Relaxed structures: FrNa2Cu3P2

In FrNa2Cu3P2, one Fr atom in 4 was replaced by Rb, Cs or Ba. All runs used one cell of 32 atoms, in which the atoms and the lattice relaxed.

Rb substituting for Fr in FrNa2Cu3P2 (R-3m), 1 in 4, relaxed in r2SCAN:
{"group": "R-3m", "cell": {"a": 10.445, "c": 23.442}, "sites": [["Cu", "18g", 0, 0.2511, 0.5], ["Cu", "18h", 0.0832, 0.1663, 0.1667], ["Fr", "9e", 0, 0.5, 0], ["Na", "6c", 0, 0, 0.4313], ["Na", "18h", 0.0006, 0.5003, 0.5691], ["P", "6c", 0, 0, 0.2378], ["P", "18h", 0.0013, 0.5007, 0.7621], ["Rb", "3a", 0, 0, 0]]}

Rb substituting for Fr in FrNa2Cu3P2 (R-3m), 1 in 4, relaxed in PBEsol:
{"group": "R-3m", "cell": {"a": 10.473, "c": 22.189}, "sites": [["Cu", "18g", 0, 0.2516, 0.5], ["Cu", "18h", 0.0831, 0.1661, 0.1666], ["Fr", "9e", 0, 0.5, 0], ["Na", "6c", 0, 0, 0.4274], ["Na", "18h", 0.0011, 0.5006, 0.5733], ["P", "6c", 0, 0, 0.2412], ["P", "18h", 0.0011, 0.5006, 0.7588], ["Rb", "3a", 0, 0, 0]]}

Cs substituting for Fr in FrNa2Cu3P2 (R-3m), 1 in 4, relaxed in r2SCAN:
{"group": "R-3m", "cell": {"a": 10.433, "c": 23.906}, "sites": [["Cs", "3a", 0, 0, 0], ["Cu", "18g", 0, 0.2502, 0.5], ["Cu", "18h", 0.0833, 0.1665, 0.1666], ["Fr", "9e", 0, 0.5, 0], ["Na", "6c", 0, 0, 0.4327], ["Na", "18h", 0, 0.5, 0.5674], ["P", "6c", 0, 0, 0.2366], ["P", "18h", 0.0005, 0.5002, 0.7634]]}

Cs substituting for Fr in FrNa2Cu3P2 (R-3m), 1 in 4, relaxed in PBEsol:
{"group": "R-3m", "cell": {"a": 10.43, "c": 22.854}, "sites": [["Cs", "3a", 0, 0, 0], ["Cu", "18g", 0, 0.2504, 0.5], ["Cu", "18h", 0.0832, 0.1664, 0.1667], ["Fr", "9e", 0, 0.5, 0], ["Na", "6c", 0, 0, 0.4297], ["Na", "18h", 0.0003, 0.5002, 0.5705], ["P", "6c", 0, 0, 0.2394], ["P", "18h", 0.0005, 0.5002, 0.7606]]}

Ba substituting for Fr in FrNa2Cu3P2 (R-3m), 1 in 4, relaxed in r2SCAN:
{"group": "R-3m", "cell": {"a": 10.605, "c": 21.371}, "sites": [["Ba", "3a", 0, 0, 0], ["Cu", "18g", 0, 0.2528, 0.5], ["Cu", "18h", 0.0818, 0.1635, 0.165], ["Fr", "9e", 0, 0.5, 0], ["Na", "6c", 0, 0, 0.4229], ["Na", "18h", 0.0071, 0.5036, 0.4244], ["P", "6c", 0, 0, 0.2429], ["P", "18h", 0.0054, 0.5027, 0.7559]]}

Ba substituting for Fr in FrNa2Cu3P2 (R-3m), 1 in 4, relaxed in PBEsol:
{"group": "R-3m", "cell": {"a": 10.667, "c": 20.145}, "sites": [["Ba", "3a", 0, 0, 0], ["Cu", "18g", 0, 0.253, 0.5], ["Cu", "18h", 0.0815, 0.163, 0.1651], ["Fr", "9e", 0, 0.5, 0], ["Na", "6c", 0, 0, 0.4177], ["Na", "18h", 0.0074, 0.5037, 0.4193], ["P", "6c", 0, 0, 0.2471], ["P", "18h", 0.0055, 0.5027, 0.7524]]}
